Relaxed structures from a DFT study of these cases:
- MoO2Cl2 adsorbed on a full inhibitor layer of aniline (bound by aniline → aniline*; 1.8 per nm²) on bare Pt(111)
- the reaction MoO2Cl2 → MoO2Cl* + Cl* at a full inhibitor layer of aniline (bound by aniline → aniline*; 1.8 per nm²) on bare Pt(111)
- MoO2Cl2 adsorbed on a full inhibitor layer of aniline (bound by aniline → aniline*; 1.8 per nm²), less one molecule per cell, on bare Pt(111)
- the reaction MoO2Cl2 → MoO2Cl* + Cl* at a full inhibitor layer of aniline (bound by aniline → aniline*; 1.8 per nm²), less one molecule per cell, on bare Pt(111)

They can include metastable forms and reference structures, such as a clean host or a free molecule. Learned potentials proposed many of the starting structures, and made any amorphous part.

A slab (C12Cl2H14MoN2O2Pt100), relaxed in r2SCAN+rVV10 with the first 50 atoms held:
133
Lattice="13.878 0 0 -6.939 12.0187 0 0 0 25" pbc="T T F"
Pt 0 1.602 6
Pt 2.776 1.602 6
Pt 5.551 1.602 6
Pt 8.327 1.602 6
Pt 11.102 1.602 6
Pt -1.388 4.006 6
Pt 1.388 4.006 6
Pt 4.163 4.006 6
Pt 6.939 4.006 6
Pt 9.715 4.006 6
Pt -2.776 6.41 6
Pt 0 6.41 6
Pt 2.776 6.41 6
Pt 5.551 6.41 6
Pt 8.327 6.41 6
Pt -4.163 8.814 6
Pt -1.388 8.814 6
Pt 1.388 8.814 6
Pt 4.163 8.814 6
Pt 6.939 8.814 6
Pt -5.551 11.217 6
Pt -2.776 11.217 6
Pt 0 11.217 6
Pt 2.776 11.217 6
Pt 5.551 11.217 6
Pt 1.388 0.801 8.266
Pt 4.163 0.801 8.266
Pt 6.939 0.801 8.266
Pt 9.715 0.801 8.266
Pt 12.49 0.801 8.266
Pt 0 3.205 8.266
Pt 2.776 3.205 8.266
Pt 5.551 3.205 8.266
Pt 8.327 3.205 8.266
Pt 11.102 3.205 8.266
Pt -1.388 5.609 8.266
Pt 1.388 5.609 8.266
Pt 4.163 5.609 8.266
Pt 6.939 5.609 8.266
Pt 9.715 5.609 8.266
Pt -2.776 8.012 8.266
Pt 0 8.012 8.266
Pt 2.776 8.012 8.266
Pt 5.551 8.012 8.266
Pt 8.327 8.012 8.266
Pt -4.163 10.416 8.266
Pt -1.388 10.416 8.266
Pt 1.388 10.416 8.266
Pt 4.163 10.416 8.266
Pt 6.939 10.416 8.266
Pt -1.363 2.375 10.52
Pt 1.394 2.367 10.523
Pt 4.18 2.374 10.49
Pt 6.952 2.403 10.479
Pt 0.031 4.793 10.474
Pt 2.777 4.795 10.473
Pt 5.531 4.814 10.49
Pt -1.395 7.183 10.507
Pt 1.393 7.245 10.51
Pt 6.948 7.2 10.526
Pt 9.699 7.194 10.547
Pt 4.156 7.26 10.527
Pt -2.801 9.586 10.527
Pt 0.015 9.617 10.513
Pt 5.527 9.616 10.512
Pt -6.925 12.001 10.513
Pt -4.142 11.993 10.519
Pt 8.352 0.012 10.56
Pt 11.081 0.02 10.555
Pt 9.754 2.452 10.587
Pt -2.772 4.81 10.552
Pt 8.325 4.824 10.551
Pt -5.532 9.615 10.587
Pt 2.767 9.648 10.565
Pt -1.326 11.979 10.55
Pt -1.29 3.993 12.736
Pt 2.768 6.333 12.739
Pt -1.383 8.813 12.718
Pt 2.84 1.586 12.781
Pt 5.556 1.58 12.797
Pt 8.282 1.692 12.781
Pt 1.437 3.955 12.8
Pt 4.143 3.975 12.79
Pt 6.838 3.971 12.755
Pt 0.063 6.324 12.777
Pt -2.655 6.392 12.843
Pt 5.44 6.4 12.79
Pt 6.844 8.826 12.758
Pt -2.727 11.202 12.785
Pt 5.613 11.245 12.764
Pt 0.083 1.581 12.891
Pt 11.101 1.741 12.875
Pt 9.662 4.095 12.946
Pt 8.148 6.412 12.903
Pt -4.118 8.707 12.95
Pt 1.321 8.725 12.857
Pt 4.095 8.848 12.935
Pt -5.49 11.157 12.866
Pt 2.821 11.363 12.896
Pt 0.029 11.193 12.959
C 8.345 5.713 14.947
C -2.911 6.838 14.911
C 8.499 7.129 14.946
C -4.067 7.779 14.883
C 0.959 9.195 14.916
C 3.486 9.314 14.928
C 0.792 10.669 14.889
C 3.319 10.776 14.928
C 2.049 11.417 14.942
O 11.584 1.78 15.013
C 9.493 4.787 14.955
C 2.237 8.574 15.135
C -3.1 5.436 15.205
Cl -5.601 11.596 15.195
H 8.946 0.43 15.274
Mo -0.59 1.339 15.285
H 7.391 5.3 15.258
H -1.989 7.262 15.304
H 7.661 7.741 15.264
H 0.101 8.636 15.281
H 4.167 11.346 15.276
H 9.337 3.878 15.534
H 3.179 6.833 15.526
H -3.96 8.66 15.518
H 4.314 8.968 15.548
H -0.007 11.05 15.527
H 1.498 6.744 15.576
H 11.668 3.694 15.719
N 2.312 7.337 15.674
N -2.128 4.707 15.752
H -1.181 5.058 15.76
O 0.124 2.671 16.025
Cl 5.83 11.898 17.059

A slab (C12Cl2H14MoN2O2Pt100), relaxed in r2SCAN+rVV10 with the first 50 atoms held:
133
Lattice="13.878 0 0 -6.939 12.0187 0 0 0 25" pbc="T T F"
Pt 0 1.602 6
Pt 2.776 1.602 6
Pt 5.551 1.602 6
Pt 8.327 1.602 6
Pt 11.102 1.602 6
Pt -1.388 4.006 6
Pt 1.388 4.006 6
Pt 4.163 4.006 6
Pt 6.939 4.006 6
Pt 9.715 4.006 6
Pt -2.776 6.41 6
Pt 0 6.41 6
Pt 2.776 6.41 6
Pt 5.551 6.41 6
Pt 8.327 6.41 6
Pt -4.163 8.814 6
Pt -1.388 8.814 6
Pt 1.388 8.814 6
Pt 4.163 8.814 6
Pt 6.939 8.814 6
Pt -5.551 11.217 6
Pt -2.776 11.217 6
Pt 0 11.217 6
Pt 2.776 11.217 6
Pt 5.551 11.217 6
Pt 1.388 0.801 8.266
Pt 4.163 0.801 8.266
Pt 6.939 0.801 8.266
Pt 9.715 0.801 8.266
Pt 12.49 0.801 8.266
Pt 0 3.205 8.266
Pt 2.776 3.205 8.266
Pt 5.551 3.205 8.266
Pt 8.327 3.205 8.266
Pt 11.102 3.205 8.266
Pt -1.388 5.609 8.266
Pt 1.388 5.609 8.266
Pt 4.163 5.609 8.266
Pt 6.939 5.609 8.266
Pt 9.715 5.609 8.266
Pt -2.776 8.012 8.266
Pt 0 8.012 8.266
Pt 2.776 8.012 8.266
Pt 5.551 8.012 8.266
Pt 8.327 8.012 8.266
Pt -4.163 10.416 8.266
Pt -1.388 10.416 8.266
Pt 1.388 10.416 8.266
Pt 4.163 10.416 8.266
Pt 6.939 10.416 8.266
Pt 2.814 0 10.522
Pt 11.088 0.011 10.527
Pt -1.363 2.392 10.477
Pt 1.435 2.394 10.549
Pt 4.191 2.368 10.53
Pt 6.95 2.395 10.476
Pt 9.727 2.471 10.546
Pt 0.049 4.775 10.503
Pt 2.772 4.789 10.518
Pt 5.529 4.809 10.486
Pt -1.387 7.175 10.503
Pt 1.398 7.238 10.512
Pt 6.953 7.188 10.532
Pt 4.153 7.253 10.532
Pt -5.525 9.583 10.537
Pt -2.8 9.583 10.521
Pt 0.016 9.61 10.512
Pt 5.542 9.602 10.512
Pt -6.913 12.007 10.478
Pt -2.763 4.813 10.557
Pt 8.333 4.83 10.559
Pt 9.712 7.188 10.556
Pt 2.778 9.641 10.568
Pt -1.32 11.965 10.562
Pt 1.419 12.017 10.56
Pt 6.872 3.957 12.745
Pt -1.368 8.799 12.727
Pt 5.641 11.254 12.742
Pt 0.036 1.576 12.771
Pt 5.605 1.552 12.789
Pt 8.335 1.685 12.761
Pt 11.175 1.695 12.78
Pt -1.308 3.976 12.759
Pt 4.18 3.984 12.792
Pt 0.058 6.341 12.757
Pt 2.788 6.354 12.767
Pt 5.465 6.41 12.783
Pt 1.35 8.732 12.845
Pt 6.887 8.842 12.763
Pt -5.512 11.162 12.771
Pt -2.727 11.153 12.791
Pt 2.834 1.523 12.864
Pt -2.662 6.395 12.856
Pt 8.175 6.393 12.901
Pt 4.129 8.87 12.943
Pt 2.861 11.386 12.896
Pt 1.434 3.953 12.972
Pt 9.72 4.052 12.966
Pt -4.129 8.73 12.959
Pt 0.059 11.164 12.979
C 8.361 5.688 14.936
C -2.916 6.86 14.915
C 8.492 7.108 14.94
C -4.085 7.784 14.886
C 1.134 9.171 14.908
C 3.652 9.43 14.95
C 0.891 10.642 14.889
C 3.42 10.888 14.923
C 2.111 11.454 14.939
C 9.524 4.779 14.963
Cl 2.825 1.611 15.198
H 7.411 5.262 15.243
C -3.091 5.46 15.248
C 2.448 8.658 15.249
H 4.252 11.514 15.229
H 8.943 0.468 15.252
H -1.999 7.298 15.304
H 7.64 7.701 15.255
H 0.313 8.582 15.313
Mo 1.345 3.954 15.413
H -3.994 8.661 15.528
H 4.522 9.132 15.534
H 0.081 10.984 15.536
H 9.366 3.881 15.561
O 0.617 5.509 15.69
H -2.147 3.785 15.88
N -2.121 4.795 15.857
H -1.187 5.203 15.927
H 1.764 6.864 15.938
H 3.47 7.054 15.934
N 2.564 7.498 15.872
O 0.17 2.89 15.995
Cl 3.195 4.389 16.757

A slab (C12Cl2H14MoN2O2Pt100), relaxed in r2SCAN+rVV10 with the first 50 atoms held:
133
Lattice="13.878 0 0 -6.939 12.0187 0 0 0 25" pbc="T T F"
Pt 0 1.602 6
Pt 2.776 1.602 6
Pt 5.551 1.602 6
Pt 8.327 1.602 6
Pt 11.102 1.602 6
Pt -1.388 4.006 6
Pt 1.388 4.006 6
Pt 4.163 4.006 6
Pt 6.939 4.006 6
Pt 9.715 4.006 6
Pt -2.776 6.41 6
Pt 0 6.41 6
Pt 2.776 6.41 6
Pt 5.551 6.41 6
Pt 8.327 6.41 6
Pt -4.163 8.814 6
Pt -1.388 8.814 6
Pt 1.388 8.814 6
Pt 4.163 8.814 6
Pt 6.939 8.814 6
Pt -5.551 11.217 6
Pt -2.776 11.217 6
Pt 0 11.217 6
Pt 2.776 11.217 6
Pt 5.551 11.217 6
Pt 1.388 0.801 8.266
Pt 4.163 0.801 8.266
Pt 6.939 0.801 8.266
Pt 9.715 0.801 8.266
Pt 12.49 0.801 8.266
Pt 0 3.205 8.266
Pt 2.776 3.205 8.266
Pt 5.551 3.205 8.266
Pt 8.327 3.205 8.266
Pt 11.102 3.205 8.266
Pt -1.388 5.609 8.266
Pt 1.388 5.609 8.266
Pt 4.163 5.609 8.266
Pt 6.939 5.609 8.266
Pt 9.715 5.609 8.266
Pt -2.776 8.012 8.266
Pt 0 8.012 8.266
Pt 2.776 8.012 8.266
Pt 5.551 8.012 8.266
Pt 8.327 8.012 8.266
Pt -4.163 10.416 8.266
Pt -1.388 10.416 8.266
Pt 1.388 10.416 8.266
Pt 4.163 10.416 8.266
Pt 6.939 10.416 8.266
Pt 11.087 0.008 10.544
Pt -1.357 2.383 10.491
Pt 1.41 2.369 10.513
Pt 4.177 2.371 10.498
Pt 6.941 2.397 10.475
Pt 9.731 2.461 10.543
Pt 0.031 4.789 10.479
Pt 2.781 4.8 10.474
Pt 5.535 4.817 10.49
Pt -1.393 7.183 10.501
Pt 1.395 7.244 10.511
Pt 6.952 7.2 10.536
Pt 9.707 7.193 10.544
Pt 4.159 7.264 10.531
Pt 0.017 9.613 10.512
Pt 5.532 9.618 10.524
Pt -6.923 11.999 10.501
Pt -4.128 11.987 10.547
Pt 8.35 0.006 10.55
Pt -2.769 4.81 10.551
Pt 8.33 4.828 10.557
Pt -5.533 9.597 10.554
Pt -2.803 9.599 10.552
Pt 2.77 9.646 10.571
Pt -1.349 11.961 10.586
Pt -1.298 3.978 12.747
Pt 6.853 3.966 12.748
Pt 2.776 6.337 12.743
Pt -1.375 8.793 12.706
Pt 2.818 1.585 12.8
Pt 5.572 1.586 12.782
Pt 8.316 1.687 12.761
Pt 11.154 1.707 12.782
Pt 1.44 3.962 12.801
Pt 4.15 3.976 12.787
Pt 0.064 6.319 12.777
Pt -2.657 6.387 12.84
Pt 5.452 6.412 12.79
Pt 6.877 8.853 12.763
Pt -5.529 11.199 12.835
Pt 5.637 11.271 12.809
Pt 0.058 1.615 12.852
Pt 9.708 4.05 12.947
Pt 8.16 6.384 12.907
Pt -4.155 8.699 12.936
Pt 1.342 8.719 12.856
Pt 4.118 8.865 12.944
Pt -2.756 11.19 12.912
Pt 0.068 11.184 12.928
Pt 2.865 11.381 12.909
C 8.382 5.663 14.945
C -2.903 6.843 14.91
C -4.077 7.757 14.88
C 0.989 9.21 14.914
C 3.517 9.346 14.941
C 0.819 10.681 14.874
C 2.068 11.437 14.949
C 9.549 4.758 14.953
C 8.505 7.083 14.952
C 3.346 10.81 14.953
C 2.271 8.6 15.142
Mo -0.031 0.808 15.195
C -3.054 5.433 15.193
Cl -2.762 11.145 15.228
H 8.947 0.451 15.275
H 7.438 5.228 15.257
H -1.99 7.293 15.294
H 7.657 7.676 15.278
H 0.13 8.657 15.286
H 4.19 11.39 15.305
H 9.41 3.854 15.544
H 3.224 6.866 15.543
H -3.975 8.665 15.478
H -0.014 11.063 15.467
H 1.542 6.766 15.58
H 4.35 8.997 15.552
H -2.081 3.711 15.725
N -2.053 4.728 15.731
H -1.124 5.124 15.721
N 2.352 7.363 15.683
O 12.439 1.569 15.803
O 1.308 1.539 15.912
Cl 6.872 10.655 16.016
